Relaxed structures from a DFT study of the aqueous cleavage of the P-O bond of PO(OH)2-OPO(OH)2 (a cluster model of phosphosilicate glass) by HF2⁻; 3 further explicit waters

They can include metastable forms and fragments. Learned potentials proposed many of the starting structures.

The reactants' complex (2 F, 11 H, 10 O and 2 P atoms, charge -1, singlet), relaxed in B3LYP-D4 in a continuum of water:
25
pbc="F F F"
O 0.532 -0.646 2.266
P -0.667 0.024 1.693
O -0.712 1.54 1.697
O -1.973 -0.533 2.392
O -0.811 -0.485 0.17
P -1.308 0.131 -1.237
O -2.772 0.476 -1.14
O -0.393 1.256 -1.632
O -1.15 -1.116 -2.181
F 1.221 2.857 1.36
F -4.063 0.118 0.842
O 1.268 -2.072 -2.057
O 2.328 -0.905 0.24
O 1.915 1.461 -0.701
H 0.341 2.262 1.531
H -2.818 -0.282 1.937
H 1.779 2.056 0.094
H -0.211 -1.51 -2.18
H -3.522 0.269 -0.03
H 1.661 -1.734 -1.218
H 1.268 -3.038 -1.969
H 1.747 -0.905 1.047
H 3.223 -1.127 0.54
H 0.961 1.364 -1.132
H 2.156 0.537 -0.333

The products' complex (2 F, 11 H, 10 O and 2 P atoms, charge -1, singlet), relaxed in B3LYP-D4 in a continuum of water:
25
pbc="F F F"
O 0.366 1.742 2.236
P -0.611 1.08 1.333
O -0.394 -0.48 1.372
O -0.551 1.525 -0.171
O -2.082 1.407 1.765
P 2.336 -0.329 -1.374
O 1.762 -1.568 -2.002
O 1.572 0.951 -1.474
O 2.813 -0.66 0.076
F 3.713 -0.079 -2.142
F -0.537 -1.861 -2.605
O -3.81 0.146 0.298
O 2.976 1.246 1.764
O -1.931 -1.795 -0.3
H -0.964 -1.019 0.735
H 0.3 1.28 -0.678
H -2.804 0.961 1.196
H 2.903 0.134 0.727
H 0.45 -1.717 -2.351
H -3.236 -0.587 -0.03
H -4.06 0.649 -0.493
H 3.372 2.045 1.383
H 2.031 1.486 1.96
H -2.137 -2.709 -0.049
H -1.478 -1.848 -1.174

An intermediate (2 F, 11 H, 10 O and 2 P atoms, charge -1, singlet), relaxed in B3LYP-D4 in a continuum of water:
25
pbc="F F F"
O -3.243 -0.138 0.395
P -1.821 -0.527 0.615
O -1.468 -0.622 2.148
O -1.523 -1.923 -0.037
O -0.83 0.521 0.041
P -0.815 1.499 -1.471
O -0.205 0.403 -2.315
O -2.394 1.717 -1.404
O 0.127 2.483 -0.596
F -0.799 2.663 -2.712
F 0.861 -2.642 0.114
O 2.265 0.863 0.596
O 1.749 -0.835 -1.303
O 1.116 -1.114 2.262
H -0.491 -0.811 2.321
H -0.552 -2.253 0.023
H -2.872 1.133 -0.757
H 0.407 3.258 -1.111
H 1.396 -1.639 -0.753
H 1.894 0.312 1.321
H 1.566 1.511 0.382
H 0.925 -0.377 -1.746
H 2.056 -0.16 -0.6
H 1.516 -1.524 3.044
H 1.136 -1.797 1.542

An intermediate (2 F, 11 H, 10 O and 2 P atoms, charge -1, singlet), relaxed in B3LYP-D4 in a continuum of water:
25
pbc="F F F"
O -2.998 -0.966 -0.361
P -1.7 -0.817 0.36
O -1.841 -0.166 1.774
O -1.004 -2.21 0.546
O -0.691 0.07 -0.44
P -0.813 1.379 -1.633
O 0.45 0.797 -2.37
O -2.27 0.942 -2.084
O -0.638 2.472 -0.514
F -0.879 2.584 -2.766
F -0.47 1.844 1.912
O 1.827 0.567 2.194
O 1.686 -1.373 -1.636
O 1.512 -1.84 1.076
H -1.277 0.706 1.901
H -0.032 -2.144 0.831
H -2.679 0.197 -1.559
H -0.553 2.167 0.454
H 1.714 -1.564 -0.668
H 0.988 1.086 2.091
H 2.497 1.071 1.708
H 0.87 -0.045 -1.993
H 2.612 -1.305 -1.914
H 2.037 -2.494 1.562
H 1.652 -0.959 1.53
